Relaxed structures: Fm-3m InTe(111) on R-3m B13C2(0001)

7 cells of InTe(111) on 4 of B13C2(0001), with [12-3] along [11-20]; the film is strained by −2.6% and −2.6% in the plane and +3.1% along its normal. The learned potential PET-MAD placed the film on the substrate, for up to three pairs of terminations. DFT then relaxed up to 6 Å on each side of the interface, with the rest of the substrate held and the rest of the film rigid, and the same atoms of each slab alone.

The strained slab of Fm-3m InTe(111) alone (28 In and 28 Te atoms), relaxed in r2SCAN+rVV10:
56
Lattice="11.2882 0 0 -5.6441 9.7759 0 0 0 25.92" pbc="T T F"
In 2.359 0.977 6.59
In 6.391 2.374 6.59
In -0.866 3.771 6.591
In 3.165 5.167 6.59
In 7.197 6.563 6.59
In -0.06 7.96 6.59
In 3.973 9.357 6.59
Te 7.217 0.055 8.518
Te -0.04 1.452 8.519
Te 3.991 2.849 8.518
Te 8.023 4.245 8.519
Te 0.766 5.642 8.519
Te 4.798 7.038 8.519
Te -2.459 8.435 8.518
In 4.794 0.51 10.372
In 8.825 1.907 10.372
In 1.568 3.304 10.373
In 5.6 4.7 10.372
In -1.657 6.097 10.373
In 2.375 7.493 10.373
In -4.882 8.89 10.372
Te 2.369 0.973 12.267
Te 6.4 2.369 12.267
Te -0.856 3.766 12.267
Te 3.175 5.162 12.267
Te 7.207 6.559 12.267
Te -0.05 7.956 12.267
Te 3.981 9.352 12.267
In 7.207 0.042 14.111
In -0.05 1.438 14.111
In 3.981 2.835 14.111
In 8.013 4.231 14.111
In 0.756 5.628 14.111
In 4.788 7.024 14.111
In -2.469 8.421 14.111
Te 4.786 0.508 15.82
Te 8.818 1.904 15.82
Te 1.561 3.301 15.82
Te 5.593 4.697 15.82
Te -1.664 6.094 15.82
Te 2.367 7.49 15.82
Te -4.889 8.887 15.82
In 2.364 0.963 17.93
In 6.396 2.36 17.93
In -0.861 3.756 17.93
In 3.171 5.153 17.93
In 7.202 6.55 17.93
In -0.055 7.946 17.93
In 3.977 9.343 17.93
Te 7.201 0.033 19.374
Te -0.056 1.429 19.374
Te 3.976 2.826 19.374
Te 8.007 4.223 19.374
Te 0.75 5.619 19.374
Te 4.782 7.016 19.374
Te -2.475 8.412 19.374

The interface (156 B, 24 C, 28 In and 28 Te atoms), relaxed in r2SCAN+rVV10:
236
Lattice="11.2882 0 0 -5.6441 9.7759 0 0 0 38.4" pbc="T T F"
B -0.815 2.797 6.537
B 0.816 2.796 6.537
B 4.83 2.797 6.537
B 6.46 2.796 6.537
B 0.001 4.207 6.549
B 5.645 4.207 6.549
B -3.637 7.685 6.537
B -2.006 7.684 6.537
B 2.007 7.685 6.537
B 3.638 7.684 6.537
B -2.821 9.095 6.549
B 2.823 9.095 6.549
C -0.001 0.007 7.336
C 5.644 0.007 7.336
C -2.823 4.895 7.336
C 2.821 4.895 7.336
B 0.001 1.542 7.444
B 5.645 1.542 7.444
B 1.492 4.125 7.448
B 7.136 4.125 7.448
B -2.821 6.43 7.444
B 2.823 6.43 7.444
B -1.33 9.013 7.448
B 4.314 9.013 7.448
B -1.491 4.125 7.45
B 4.153 4.125 7.45
B -4.313 9.014 7.45
B 1.331 9.014 7.45
B 2.821 0.084 8.089
B 8.465 0.084 8.089
B 1.478 2.41 8.076
B 4.166 2.413 8.077
B 7.122 2.41 8.076
B 9.81 2.413 8.077
B -0.001 4.972 8.089
B 5.643 4.972 8.089
B -1.344 7.298 8.076
B 1.344 7.301 8.077
B 4.3 7.298 8.076
B 6.988 7.301 8.077
C 2.823 1.639 8.403
C 8.467 1.639 8.403
C 0.001 6.527 8.403
C 5.645 6.527 8.403
B 0 2.2 9.133
B 5.644 2.2 9.133
B -0.918 3.792 9.135
B 0.917 3.79 9.136
B 4.726 3.792 9.135
B 6.561 3.79 9.136
B -2.822 7.088 9.133
B 2.822 7.088 9.133
B -3.74 8.679 9.135
B -1.905 8.678 9.136
B 1.904 8.679 9.135
B 3.739 8.678 9.136
B 2.822 1.654 9.845
B 8.466 1.654 9.845
B 0 6.542 9.845
B 5.644 6.542 9.845
B 0 1.054 10.454
B 5.644 1.054 10.454
B -1.91 4.363 10.453
B 1.911 4.362 10.456
B 3.735 4.363 10.453
B 7.555 4.362 10.456
B -2.822 5.942 10.454
B 2.822 5.942 10.454
B -0.911 9.25 10.456
B 4.733 9.25 10.456
B -4.732 9.251 10.453
B 0.913 9.251 10.453
C 2.822 1.629 11.261
C 8.466 1.629 11.261
C 0 6.517 11.261
C 5.644 6.517 11.261
B 1.454 0.84 11.537
B 4.19 0.84 11.537
B 7.098 0.84 11.537
B 9.834 0.84 11.537
B 2.822 3.209 11.537
B 8.466 3.209 11.537
B -1.368 5.728 11.537
B 1.368 5.728 11.537
B 4.276 5.728 11.537
B 7.012 5.728 11.537
B 0 8.097 11.537
B 5.644 8.097 11.537
B 0 1.679 12.138
B 5.644 1.679 12.138
B -1.368 4.048 12.138
B 1.368 4.048 12.138
B 4.276 4.048 12.138
B 7.012 4.048 12.138
B -2.822 6.567 12.138
B 2.822 6.567 12.138
B -4.19 8.936 12.138
B -1.454 8.936 12.138
B 1.454 8.936 12.138
B 4.19 8.936 12.138
C 0 3.259 12.414
C 5.644 3.259 12.414
C -2.822 8.147 12.414
C 2.822 8.147 12.414
B 0.914 0.509 13.223
B 4.735 0.513 13.225
B 6.537 0.527 13.193
B 10.387 0.525 13.189
B 2.824 3.838 13.193
B 8.464 3.849 13.215
B -1.92 5.416 13.189
B 1.921 5.417 13.22
B 3.733 5.412 13.224
B 7.555 5.418 13.221
B 0.009 8.73 13.222
B 5.639 8.724 13.223
B -0.028 3.231 13.821
B 5.652 3.285 13.835
B 2.79 8.069 13.838
B -2.856 8.19 13.844
B 7.548 1.106 14.447
B 9.354 1.092 14.43
B 2.827 2.637 14.438
B -0.892 6.021 14.428
B 1.904 1.077 14.547
B 8.454 2.713 14.519
B 0.925 5.976 14.54
B -0.006 7.601 14.549
B 3.767 1.077 14.56
B 4.717 5.991 14.558
B 6.554 5.997 14.555
B 5.632 7.582 14.557
C -0.036 3.228 15.261
C 5.655 3.272 15.291
C 2.779 8.093 15.296
C -2.847 8.183 15.307
B 1.343 2.451 15.515
B 4.296 2.466 15.545
B -0.006 4.812 15.5
B -1.479 7.38 15.536
B 2.809 9.687 15.468
B -1.404 2.452 15.553
B 7.019 2.49 15.587
B 5.639 4.845 15.613
B -4.201 7.371 15.614
B 4.17 7.352 15.625
B 1.413 7.329 15.675
B -2.814 9.752 15.686
B 9.923 0.727 16.023
B 6.984 0.761 16.043
B 2.8 3.344 16.012
B -1.505 5.637 15.996
B 1.324 0.821 16.279
B 4.329 0.832 16.324
B 8.472 3.307 16.271
B 1.427 5.615 16.273
B 4.143 5.67 16.273
B 7.117 5.655 16.261
B -0.052 8.202 16.29
B 5.639 8.236 16.267
C 11.254 0.045 16.627
C -2.801 4.862 16.629
C 2.784 4.856 16.64
C 5.677 0.001 16.694
B 8.475 0.457 17.18
B 7.603 2.032 17.211
B 9.369 2.015 17.205
B 1.899 2.267 17.177
B 3.661 2.284 17.187
B -0.115 5.391 17.154
B 5.635 5.526 17.237
B -1 6.906 17.175
B 6.5 7.016 17.238
B 2.816 0.759 17.288
B 0.731 6.925 17.265
B 4.776 7.02 17.252
B 6.821 0.35 17.712
B 10.276 0.598 17.743
B 2.796 3.695 17.688
B -1.779 5.432 17.679
In -0.025 3.252 18.43
In 4.896 4.102 18.809
In -3.18 6.993 18.811
In 4.275 8.431 19.002
In 1.068 7.428 19.421
In 3.073 0.332 19.486
In 7.188 1.875 19.561
Te 8.888 3.751 20.866
Te 1.658 5.003 20.909
Te 0.68 0.843 20.953
Te 4.749 2.251 21.047
Te -1.537 7.873 21.018
Te 5.584 6.478 21.117
Te 2.424 9.272 21.15
In 6.499 4.178 22.847
In -0.695 5.447 22.834
In 9.621 1.486 22.875
In 2.247 2.664 22.872
In 3.215 6.797 22.878
In -4.15 8.327 22.853
In -0.047 9.708 23.023
Te 3.165 0.373 24.768
Te 7.196 1.77 24.768
Te -0.06 3.166 24.768
Te 3.971 4.563 24.768
Te -3.286 5.96 24.768
Te 0.746 7.356 24.768
Te 4.777 8.753 24.768
In 0.746 0.839 26.613
In 4.778 2.235 26.613
In 8.809 3.632 26.613
In 1.552 5.029 26.613
In 5.584 6.425 26.613
In -1.673 7.822 26.613
In 2.359 9.218 26.613
Te 9.614 1.305 28.322
Te 2.357 2.701 28.322
Te 6.389 4.098 28.322
Te -0.868 5.494 28.322
Te 3.163 6.891 28.322
Te -4.093 8.287 28.322
Te -0.062 9.684 28.322
In 3.16 0.364 30.432
In 7.192 1.76 30.432
In -0.065 3.157 30.432
In 3.967 4.554 30.432
In -3.29 5.95 30.432
In 0.741 7.347 30.432
In 4.773 8.743 30.432
Te 0.74 0.83 31.875
Te 4.772 2.227 31.875
Te 8.803 3.623 31.875
Te 1.546 5.02 31.875
Te 5.578 6.416 31.875
Te -1.679 7.813 31.875
Te 2.353 9.209 31.875

The interface (156 B, 24 C, 28 In and 28 Te atoms), relaxed in r2SCAN+rVV10:
236
Lattice="11.2882 0 0 -5.6441 9.7759 0 0 0 40.32" pbc="T T F"
B -1.826 4.305 7.035
B 3.818 4.305 7.035
B -4.648 9.193 7.035
B 0.996 9.193 7.035
B -1.056 2.873 7.499
B 4.588 2.873 7.499
B -0.195 4.368 7.494
B 5.449 4.368 7.494
B -3.878 7.761 7.499
B 1.766 7.761 7.499
B -3.017 9.256 7.494
B 2.627 9.256 7.494
B 0.608 2.909 7.56
B 6.252 2.909 7.56
B -2.214 7.797 7.56
B 3.43 7.797 7.56
C 5.623 0.011 8.019
C 11.268 0.011 8.019
C 2.801 4.899 8.019
C 8.445 4.899 8.019
B -0.121 1.576 8.371
B 5.523 1.576 8.371
B 1.394 4.205 8.375
B 7.038 4.205 8.375
B -2.943 6.464 8.371
B 2.701 6.464 8.371
B -1.428 9.093 8.375
B 4.216 9.093 8.375
B -1.551 4.153 8.739
B 4.093 4.153 8.739
B -4.373 9.041 8.739
B 1.271 9.041 8.739
B 1.381 2.46 9.003
B 7.025 2.46 9.003
B -1.441 7.348 9.003
B 4.203 7.348 9.003
B 2.794 0.115 9.16
B 8.438 0.115 9.16
B 4.121 2.409 9.16
B 9.765 2.409 9.16
B -0.028 5.003 9.16
B 5.616 5.003 9.16
B 1.299 7.297 9.16
B 6.943 7.297 9.16
C 2.718 1.69 9.403
C 8.362 1.69 9.403
C -0.104 6.577 9.403
C 5.54 6.577 9.403
B -0.035 2.196 10.123
B 5.609 2.196 10.123
B 0.902 3.821 10.123
B 6.546 3.821 10.123
B -2.857 7.084 10.123
B 2.787 7.084 10.123
B -1.921 8.709 10.123
B 3.724 8.709 10.123
B -0.895 3.775 10.226
B 4.749 3.775 10.226
B -3.717 8.663 10.226
B 1.927 8.663 10.226
B 2.723 1.7 10.846
B 8.367 1.7 10.846
B -0.099 6.588 10.846
B 5.545 6.588 10.846
B 0 1.031 11.47
B 5.644 1.031 11.47
B -1.929 4.372 11.47
B 1.929 4.372 11.47
B 3.715 4.372 11.47
B 7.573 4.372 11.47
B -2.822 5.919 11.47
B 2.822 5.919 11.47
B -4.751 9.26 11.47
B -0.893 9.26 11.47
B 0.893 9.26 11.47
B 4.751 9.26 11.47
C 2.822 1.629 12.262
C 8.466 1.629 12.262
C 0 6.517 12.262
C 5.644 6.517 12.262
B 1.454 0.84 12.538
B 4.19 0.84 12.538
B 7.098 0.84 12.538
B 9.834 0.84 12.538
B 2.822 3.209 12.538
B 8.466 3.209 12.538
B -1.368 5.728 12.538
B 1.368 5.728 12.538
B 4.276 5.728 12.538
B 7.012 5.728 12.538
B 0 8.097 12.538
B 5.644 8.097 12.538
B 0 1.679 13.139
B 5.644 1.679 13.139
B -1.368 4.048 13.139
B 1.368 4.048 13.139
B 4.276 4.048 13.139
B 7.012 4.048 13.139
B -2.822 6.567 13.139
B 2.822 6.567 13.139
B -4.19 8.936 13.139
B -1.454 8.936 13.139
B 1.454 8.936 13.139
B 4.19 8.936 13.139
C 0 3.259 13.415
C 5.644 3.259 13.415
C -2.822 8.147 13.415
C 2.822 8.147 13.415
B 0.902 0.527 14.204
B 4.73 0.524 14.204
B 6.55 0.529 14.195
B 10.382 0.54 14.224
B 2.823 3.845 14.202
B 8.466 3.842 14.232
B -1.92 5.415 14.23
B 1.904 5.414 14.194
B 3.734 5.401 14.22
B 7.552 5.412 14.23
B -0.017 8.729 14.22
B 5.644 8.729 14.195
B -0.043 3.235 14.848
B 5.639 3.306 14.847
B -2.786 8.13 14.848
B 2.818 8.146 14.812
B 1.896 1.112 15.492
B 3.736 1.091 15.492
B 7.541 1.108 15.48
B 2.832 2.694 15.49
B 0.915 5.979 15.478
B 4.73 5.966 15.545
B -0.026 7.585 15.544
B 5.649 7.581 15.479
B 9.402 1.115 15.555
B 8.457 2.718 15.578
B -0.943 5.967 15.574
B 6.589 5.98 15.575
C 2.817 8.149 16.238
C -0.029 3.242 16.315
C 5.637 3.292 16.312
C -2.798 8.138 16.314
B 1.382 2.497 16.549
B 1.468 7.348 16.508
B 4.186 7.379 16.505
B 2.806 9.717 16.514
B 4.288 2.446 16.552
B 6.973 2.446 16.578
B 0.036 4.822 16.577
B -4.2 7.401 16.577
B -2.856 9.732 16.555
B -1.409 2.475 16.706
B 5.667 4.868 16.7
B -1.446 7.32 16.697
B 6.945 0.706 17.1
B 1.553 5.67 17.098
B 5.597 8.29 17.098
B 4.249 0.723 17.178
B 1.321 0.852 17.172
B 2.892 3.325 17.174
B 9.88 0.784 17.305
B 8.38 3.306 17.322
C 2.882 4.892 17.341
B -1.414 5.611 17.317
B 4.2 5.715 17.289
B 7.131 5.751 17.321
B 0.02 8.165 17.285
C -0.036 9.718 17.331
C -0.028 0.053 17.381
C 8.462 4.889 17.483
B 4.664 7.189 18.147
B 8.359 0.45 18.157
B 2.722 0.616 18.193
B 7.376 1.976 18.21
B 3.763 2.063 18.193
B 1.987 2.232 18.19
B 0.237 5.418 18.209
B 1.069 7.028 18.151
B 6.467 7.269 18.204
B 5.654 5.695 18.344
B -0.724 6.917 18.34
B 9.153 2.053 18.35
Te 2.813 8.145 19.404
Te 5.562 1.816 19.703
Te 1.32 3.945 19.696
Te -4.174 9.003 19.657
Te 9.436 2.531 20.541
Te 5.948 5.218 20.535
Te -1.348 6.911 20.509
In 10.188 0.066 22.017
In 2.775 1.627 21.985
In 3.375 5.754 21.954
In 0.424 8.813 21.96
In -0.362 4.549 22.145
In -3.827 7.28 22.133
In 6.911 2.919 22.177
Te 0.379 2.114 23.897
Te 4.405 3.468 23.883
Te 8.425 4.926 23.9
Te -2.071 9.084 23.892
Te 7.761 0.719 24
Te 1.081 6.395 24.002
Te 5.143 7.529 24.011
In 5.205 1.141 25.785
In 9.237 2.537 25.785
In 1.98 3.934 25.785
In 6.011 5.33 25.785
In -1.245 6.727 25.785
In 2.786 8.123 25.785
In -4.47 9.52 25.785
Te 10.043 0.21 27.63
Te 2.786 1.606 27.63
Te 6.818 3.003 27.63
Te -0.439 4.399 27.63
Te 3.593 5.796 27.63
Te -3.664 7.192 27.63
Te 0.367 8.589 27.63
In 7.625 0.672 29.505
In 0.368 2.068 29.505
In 4.4 3.465 29.505
In 8.431 4.861 29.505
In 1.175 6.258 29.505
In 5.206 7.654 29.505
In -2.051 9.051 29.505
Te 5.204 1.137 31.334
Te 9.236 2.534 31.334
Te 1.979 3.93 31.334
Te 6.011 5.327 31.334
Te -1.246 6.723 31.334
Te 2.785 8.12 31.334
Te -4.471 9.517 31.334
In 10.044 0.209 33.352
In 2.788 1.605 33.352
In 6.819 3.002 33.352
In -0.438 4.398 33.352
In 3.594 5.795 33.352
In -3.663 7.192 33.352
In 0.369 8.588 33.352

The strained slab of Fm-3m InTe(111) alone (28 In and 28 Te atoms), relaxed in r2SCAN+rVV10:
56
Lattice="11.2882 0 0 -5.6441 9.7759 0 0 0 25.92" pbc="T T F"
Te 5.253 1.149 6.568
Te 9.284 2.546 6.569
Te 2.027 3.942 6.568
Te 6.059 5.338 6.569
Te -1.198 6.735 6.568
Te 2.834 8.132 6.568
Te -4.423 9.528 6.567
In 10.093 0.215 8.018
In 2.835 1.612 8.018
In 6.867 3.008 8.02
In -0.39 4.405 8.019
In 3.642 5.802 8.019
In -3.615 7.199 8.018
In 0.416 8.595 8.018
Te 7.649 0.707 10.108
Te 0.393 2.104 10.107
Te 4.424 3.5 10.108
Te 8.457 4.897 10.107
Te 1.199 6.293 10.107
Te 5.231 7.69 10.107
Te -2.026 9.087 10.107
In 5.236 1.163 11.809
In 9.268 2.56 11.809
In 2.011 3.957 11.809
In 6.043 5.353 11.809
In -1.214 6.75 11.809
In 2.817 8.146 11.809
In -4.439 9.543 11.809
Te 10.074 0.232 13.654
Te 2.817 1.629 13.654
Te 6.849 3.026 13.654
Te -0.408 4.422 13.654
Te 3.624 5.819 13.654
Te -3.633 7.215 13.654
Te 0.398 8.612 13.654
In 7.656 0.695 15.529
In 0.399 2.091 15.529
In 4.431 3.488 15.529
In 8.462 4.884 15.529
In 1.206 6.281 15.529
In 5.237 7.677 15.529
In -2.02 9.074 15.529
Te 5.235 1.16 17.359
Te 9.267 2.557 17.359
Te 2.01 3.953 17.359
Te 6.042 5.35 17.359
Te -1.215 6.746 17.359
Te 2.816 8.143 17.359
Te -4.44 9.539 17.359
In 10.075 0.232 19.376
In 2.819 1.628 19.376
In 6.85 3.025 19.376
In -0.407 4.421 19.376
In 3.625 5.818 19.376
In -3.632 7.214 19.376
In 0.4 8.611 19.376
